Relaxed structures: I4/mcm TiSb2(110) on Cmcm CaAg(010)

4 cells of TiSb2(110) on 6 of CaAg(010), with [1-10] along [001]; the film is strained by +3.2% and −0.6% in the plane and −0.7% along its normal. The learned potential PET-MAD placed the film on the substrate, for up to three pairs of terminations. DFT then relaxed up to 6 Å on each side of the interface, with the rest of the substrate held and the rest of the film rigid, and the same atoms of each slab alone.

The interface (36 Ag, 36 Ca, 48 Sb and 24 Ti atoms), relaxed in r2SCAN+rVV10:
144
Lattice="0 9.3906 0 -11.9383 0 0 0 0 43.2" pbc="T T F"
Ca -11.936 1.175 7.138
Ca -7.957 1.175 7.138
Ca -3.978 1.175 7.138
Ca -11.936 5.87 7.138
Ca -7.957 5.87 7.138
Ca -3.978 5.87 7.138
Ag -9.95 3.523 7.913
Ag -5.971 3.523 7.913
Ag -1.992 3.523 7.913
Ag -9.95 8.218 7.913
Ag -5.971 8.218 7.913
Ag -1.992 8.218 7.913
Ag -9.948 1.174 9.531
Ag -5.969 1.174 9.531
Ag -1.99 1.174 9.531
Ag -9.948 5.869 9.531
Ag -5.969 5.869 9.531
Ag -1.99 5.869 9.531
Ca -7.962 3.521 10.294
Ca -3.983 3.521 10.294
Ca -0.003 3.521 10.294
Ca -7.962 8.216 10.294
Ca -3.983 8.216 10.294
Ca -0.003 8.216 10.294
Ca -9.949 1.174 12.701
Ca -5.969 1.174 12.701
Ca -1.99 1.174 12.701
Ca -9.949 5.869 12.701
Ca -5.969 5.869 12.701
Ca -1.99 5.869 12.701
Ag -7.959 3.522 13.477
Ag -3.979 3.522 13.477
Ag 0 3.522 13.477
Ag -7.959 8.217 13.477
Ag -3.979 8.217 13.477
Ag 0 8.217 13.477
Ag -7.959 1.174 15.126
Ag -3.979 1.174 15.126
Ag 0 1.174 15.126
Ag -7.959 5.869 15.126
Ag -3.979 5.869 15.126
Ag 0 5.869 15.126
Ca -9.949 3.522 15.901
Ca -5.969 3.522 15.901
Ca -1.99 3.522 15.901
Ca -9.949 8.217 15.901
Ca -5.969 8.217 15.901
Ca -1.99 8.217 15.901
Ca -7.957 1.178 18.276
Ca -3.968 1.198 18.34
Ca -0.008 1.155 18.34
Ca -3.967 5.849 18.34
Ca -7.957 5.87 18.278
Ca -0.009 5.894 18.34
Ag -6.116 3.524 19.029
Ag -9.789 8.22 19.03
Ag -9.964 3.525 19.098
Ag -5.954 8.22 19.097
Ag -1.86 3.525 19.157
Ag -2.118 8.219 19.155
Ag -6.075 1.125 20.716
Ag -9.836 1.229 20.716
Ag -9.844 5.821 20.717
Ag -6.069 5.927 20.715
Ag -1.99 1.178 20.854
Ag -1.988 5.872 20.858
Ca -4.129 3.524 21.224
Ca -11.789 8.223 21.212
Ca -7.796 3.53 21.697
Ca -8.115 8.219 21.706
Ca -11.907 3.521 21.792
Ca -4.003 8.222 21.788
Sb -6.267 0.423 23.587
Sb -9.626 1.934 23.589
Sb -9.63 5.122 23.588
Sb -6.266 6.626 23.585
Sb -0.628 0.391 23.675
Sb -3.309 1.965 23.672
Sb -3.306 5.082 23.673
Sb -0.635 6.667 23.674
Sb -6.395 3.527 24.683
Sb -9.497 8.225 24.69
Sb -0.552 3.528 24.962
Sb -3.397 8.223 24.953
Ti -7.944 1.18 25.826
Ti -7.945 5.877 25.826
Ti -10.947 1.173 25.947
Ti -4.94 1.189 25.941
Ti -10.949 5.885 25.944
Ti -4.94 5.865 25.939
Ti -1.974 1.179 26.021
Ti -1.975 5.876 26.022
Sb -9.406 3.528 26.73
Sb -6.479 8.223 26.728
Sb -3.497 3.527 26.812
Sb -0.453 8.224 26.814
Sb -9.397 0.256 28.209
Sb -6.489 2.101 28.209
Sb -6.483 4.951 28.207
Sb -9.404 6.797 28.21
Sb -3.491 0.251 28.266
Sb -0.46 2.106 28.27
Sb -0.453 4.947 28.268
Sb -3.499 6.801 28.268
Sb -9.438 3.523 29.652
Sb -3.469 3.523 29.652
Sb -6.454 8.218 29.652
Sb -0.485 8.218 29.652
Ti -10.928 1.177 30.561
Ti -7.943 1.179 30.578
Ti -4.958 1.177 30.561
Ti -1.973 1.179 30.578
Ti -10.927 5.874 30.578
Ti -7.943 5.872 30.561
Ti -4.958 5.874 30.578
Ti -1.974 5.872 30.561
Sb -6.447 3.524 31.518
Sb -0.477 3.524 31.518
Sb -9.431 8.219 31.518
Sb -3.462 8.219 31.518
Sb -6.441 0.246 32.866
Sb -0.472 0.246 32.866
Sb -9.443 2.112 32.86
Sb -3.473 2.112 32.86
Sb -9.426 4.941 32.866
Sb -3.457 4.941 32.866
Sb -6.458 6.807 32.86
Sb -0.489 6.807 32.86
Sb -6.446 3.529 34.563
Sb -0.477 3.529 34.563
Sb -9.431 8.224 34.563
Sb -3.462 8.224 34.563
Ti -10.92 1.185 35.1
Ti -7.934 1.181 35.096
Ti -4.95 1.185 35.1
Ti -1.965 1.181 35.096
Ti -10.919 5.877 35.096
Ti -7.935 5.88 35.1
Ti -4.95 5.877 35.096
Ti -1.966 5.88 35.1
Sb -9.424 3.528 36.099
Sb -3.454 3.528 36.099
Sb -6.439 8.223 36.099
Sb -0.47 8.223 36.099

The strained slab of I4/mcm TiSb2(110) alone (48 Sb and 24 Ti atoms), relaxed in r2SCAN+rVV10:
72
Lattice="0 9.3906 0 -11.9383 0 0 0 0 25.6" pbc="T T F"
Sb -6.347 0.363 6.521
Sb -0.379 0.366 6.52
Sb -9.721 1.944 6.494
Sb -3.757 1.949 6.494
Sb -9.742 5.082 6.493
Sb -3.769 5.087 6.492
Sb -6.355 6.683 6.519
Sb -0.386 6.686 6.52
Sb -6.235 3.525 7.817
Sb -0.266 3.526 7.818
Sb -9.307 8.218 7.874
Sb -3.337 8.219 7.874
Ti -7.919 1.22 8.845
Ti -1.95 1.221 8.845
Ti -7.919 5.824 8.843
Ti -1.949 5.825 8.844
Ti -10.904 1.124 8.959
Ti -4.935 1.124 8.959
Ti -10.905 5.922 8.956
Ti -4.936 5.922 8.956
Sb -9.439 3.523 9.703
Sb -3.47 3.523 9.703
Sb -6.511 8.218 9.706
Sb -0.542 8.219 9.706
Sb -9.386 0.257 11.217
Sb -3.417 0.258 11.217
Sb -6.468 2.101 11.209
Sb -0.498 2.101 11.209
Sb -6.46 4.949 11.209
Sb -0.49 4.949 11.209
Sb -9.394 6.791 11.216
Sb -3.425 6.792 11.216
Sb -9.435 3.524 12.615
Sb -3.466 3.524 12.615
Sb -6.45 8.22 12.615
Sb -0.481 8.22 12.615
Ti -10.924 1.178 13.524
Ti -7.939 1.18 13.541
Ti -4.955 1.178 13.524
Ti -1.97 1.18 13.541
Ti -10.924 5.876 13.541
Ti -7.939 5.873 13.524
Ti -4.955 5.876 13.541
Ti -1.97 5.873 13.524
Sb -6.443 3.525 14.481
Sb -0.474 3.525 14.481
Sb -9.428 8.22 14.481
Sb -3.458 8.22 14.481
Sb -6.438 0.247 15.828
Sb -0.469 0.247 15.828
Sb -9.439 2.113 15.823
Sb -3.47 2.113 15.823
Sb -9.422 4.942 15.828
Sb -3.453 4.942 15.828
Sb -6.455 6.809 15.823
Sb -0.485 6.809 15.823
Sb -6.443 3.53 17.526
Sb -0.474 3.53 17.526
Sb -9.427 8.226 17.526
Sb -3.458 8.226 17.526
Ti -10.916 1.186 18.062
Ti -7.931 1.183 18.059
Ti -4.947 1.186 18.062
Ti -1.962 1.183 18.059
Ti -10.915 5.878 18.059
Ti -7.931 5.881 18.062
Ti -4.946 5.878 18.059
Ti -1.962 5.881 18.062
Sb -9.42 3.529 19.062
Sb -3.451 3.529 19.062
Sb -6.436 8.225 19.062
Sb -0.466 8.225 19.062

The interface (36 Ag, 36 Ca, 48 Sb and 24 Ti atoms), relaxed in r2SCAN+rVV10:
144
Lattice="0 9.3906 0 -11.9383 0 0 0 0 43.2" pbc="T T F"
Ca -11.936 1.175 7.064
Ca -7.957 1.175 7.064
Ca -3.978 1.175 7.064
Ca -11.936 5.87 7.064
Ca -7.957 5.87 7.064
Ca -3.978 5.87 7.064
Ag -9.95 3.523 7.838
Ag -5.971 3.523 7.838
Ag -1.992 3.523 7.838
Ag -9.95 8.218 7.838
Ag -5.971 8.218 7.838
Ag -1.992 8.218 7.838
Ag -9.948 1.174 9.457
Ag -5.969 1.174 9.457
Ag -1.99 1.174 9.457
Ag -9.948 5.869 9.457
Ag -5.969 5.869 9.457
Ag -1.99 5.869 9.457
Ca -7.962 3.521 10.22
Ca -3.983 3.521 10.22
Ca -0.003 3.521 10.22
Ca -7.962 8.216 10.22
Ca -3.983 8.216 10.22
Ca -0.003 8.216 10.22
Ca -9.949 1.174 12.627
Ca -5.969 1.174 12.627
Ca -1.99 1.174 12.627
Ca -9.949 5.869 12.627
Ca -5.969 5.869 12.627
Ca -1.99 5.869 12.627
Ag -7.959 3.522 13.402
Ag -3.979 3.522 13.402
Ag 0 3.522 13.402
Ag -7.959 8.217 13.402
Ag -3.979 8.217 13.402
Ag 0 8.217 13.402
Ag -7.959 1.174 15.051
Ag -3.979 1.174 15.051
Ag 0 1.174 15.051
Ag -7.959 5.869 15.051
Ag -3.979 5.869 15.051
Ag 0 5.869 15.051
Ca -9.949 3.522 15.827
Ca -5.969 3.522 15.827
Ca -1.99 3.522 15.827
Ca -9.949 8.217 15.827
Ca -5.969 8.217 15.827
Ca -1.99 8.217 15.827
Ca -3.953 1.172 18.249
Ca -7.957 5.867 18.222
Ca -7.956 1.174 18.267
Ca -0.025 1.171 18.251
Ca -11.858 5.869 18.268
Ca -4.055 5.869 18.267
Ag -1.988 3.493 19.034
Ag -1.99 8.239 19.034
Ag -9.903 3.54 19.053
Ag -6.011 3.539 19.052
Ag -9.896 8.196 19.053
Ag -6.016 8.195 19.054
Ag -1.986 5.865 20.526
Ag -10.139 1.173 20.634
Ag -5.771 1.171 20.636
Ag -1.994 1.171 20.762
Ag -9.588 5.869 20.813
Ag -6.324 5.869 20.811
Ca -11.886 3.718 21.508
Ca -4.028 3.722 21.505
Ca -11.887 8.012 21.502
Ca -4.026 8.007 21.506
Ca -7.955 3.16 21.55
Ca -7.957 8.581 21.562
Sb -7.951 5.861 23.295
Sb -10.959 1.162 23.352
Sb -4.94 1.163 23.352
Sb -1.981 5.859 23.365
Ti -9.469 3.509 24.592
Ti -6.432 3.508 24.594
Ti -9.469 8.201 24.597
Ti -6.432 8.202 24.592
Ti -3.454 3.51 24.711
Ti -0.507 3.509 24.72
Ti -3.453 8.2 24.719
Ti -0.508 8.2 24.712
Sb -7.95 1.16 25.119
Sb -1.981 1.16 25.236
Sb -10.934 5.855 25.191
Sb -4.967 5.855 25.189
Sb -7.955 4.431 26.836
Sb -7.945 7.277 26.836
Sb -10.88 2.575 26.873
Sb -5.008 2.576 26.872
Sb -1.988 4.443 26.909
Sb -1.974 7.264 26.908
Sb -10.892 9.132 26.873
Sb -5.02 9.132 26.874
Sb -7.951 1.157 28.241
Sb -1.982 1.157 28.235
Sb -10.917 5.853 28.236
Sb -4.986 5.853 28.235
Ti -9.442 3.507 29.178
Ti -6.457 3.504 29.161
Ti -3.472 3.507 29.178
Ti -0.488 3.504 29.161
Ti -9.442 8.199 29.161
Ti -6.457 8.202 29.178
Ti -3.473 8.199 29.161
Ti -0.488 8.202 29.178
Sb -10.932 1.156 30.093
Sb -4.963 1.156 30.093
Sb -7.948 5.851 30.093
Sb -1.979 5.851 30.093
Sb -7.926 2.582 31.516
Sb -1.957 2.582 31.516
Sb -10.961 4.422 31.513
Sb -4.992 4.422 31.513
Sb -10.911 7.278 31.516
Sb -4.942 7.278 31.516
Sb -7.977 9.117 31.513
Sb -2.008 9.117 31.513
Sb -10.937 1.156 32.984
Sb -4.968 1.156 32.984
Sb -7.953 5.852 32.984
Sb -1.984 5.852 32.984
Ti -9.44 3.496 33.814
Ti -6.455 3.513 33.829
Ti -3.471 3.496 33.814
Ti -0.486 3.513 33.829
Ti -9.44 8.208 33.829
Ti -6.455 8.191 33.814
Ti -3.47 8.208 33.829
Ti -0.486 8.191 33.814
Sb -7.915 1.157 34.908
Sb -1.946 1.157 34.908
Sb -10.9 5.852 34.908
Sb -4.931 5.852 34.908
Sb -10.929 2.683 36.178
Sb -4.96 2.683 36.178
Sb -7.96 4.332 36.177
Sb -1.991 4.332 36.177
Sb -7.944 7.378 36.178
Sb -1.975 7.378 36.178
Sb -10.945 9.028 36.177
Sb -4.976 9.028 36.177

The strained slab of I4/mcm TiSb2(110) alone (48 Sb and 24 Ti atoms), relaxed in r2SCAN+rVV10:
72
Lattice="0 9.3906 0 -11.9383 0 0 0 0 25.6" pbc="T T F"
Sb -10.93 1.153 6.346
Sb -4.961 1.153 6.346
Sb -7.946 5.848 6.346
Sb -1.977 5.848 6.346
Ti -9.439 3.502 7.479
Ti -6.455 3.499 7.49
Ti -3.47 3.502 7.479
Ti -0.486 3.499 7.49
Ti -9.44 8.195 7.49
Ti -6.455 8.198 7.479
Ti -3.47 8.194 7.49
Ti -0.486 8.198 7.479
Sb -7.949 1.153 8.144
Sb -1.98 1.153 8.143
Sb -10.934 5.848 8.144
Sb -4.965 5.848 8.144
Sb -10.925 2.575 9.739
Sb -4.956 2.575 9.739
Sb -7.956 4.428 9.739
Sb -1.987 4.428 9.739
Sb -7.94 7.27 9.739
Sb -1.971 7.27 9.739
Sb -10.941 9.124 9.739
Sb -4.972 9.124 9.739
Sb -7.95 1.155 11.143
Sb -1.98 1.155 11.143
Sb -10.934 5.85 11.143
Sb -4.965 5.85 11.143
Ti -9.441 3.504 12.07
Ti -6.456 3.501 12.054
Ti -3.471 3.504 12.07
Ti -0.487 3.501 12.054
Ti -9.441 8.197 12.054
Ti -6.456 8.199 12.07
Ti -3.472 8.197 12.054
Ti -0.487 8.199 12.07
Sb -10.932 1.153 12.985
Sb -4.963 1.153 12.985
Sb -7.947 5.848 12.985
Sb -1.978 5.848 12.985
Sb -7.925 2.58 14.409
Sb -1.956 2.58 14.409
Sb -10.961 4.419 14.406
Sb -4.991 4.419 14.406
Sb -10.91 7.275 14.409
Sb -4.941 7.275 14.409
Sb -7.976 9.114 14.406
Sb -2.007 9.114 14.406
Sb -10.937 1.153 15.877
Sb -4.967 1.153 15.877
Sb -7.952 5.849 15.877
Sb -1.983 5.849 15.877
Ti -9.439 3.493 16.707
Ti -6.454 3.51 16.721
Ti -3.47 3.493 16.707
Ti -0.485 3.51 16.721
Ti -9.439 8.205 16.721
Ti -6.454 8.189 16.707
Ti -3.47 8.205 16.721
Ti -0.485 8.189 16.707
Sb -7.914 1.154 17.8
Sb -1.945 1.154 17.8
Sb -10.899 5.85 17.8
Sb -4.93 5.85 17.8
Sb -10.928 2.68 19.07
Sb -4.959 2.68 19.07
Sb -7.959 4.33 19.069
Sb -1.99 4.33 19.069
Sb -7.943 7.376 19.07
Sb -1.974 7.376 19.07
Sb -10.944 9.025 19.069
Sb -4.975 9.025 19.069
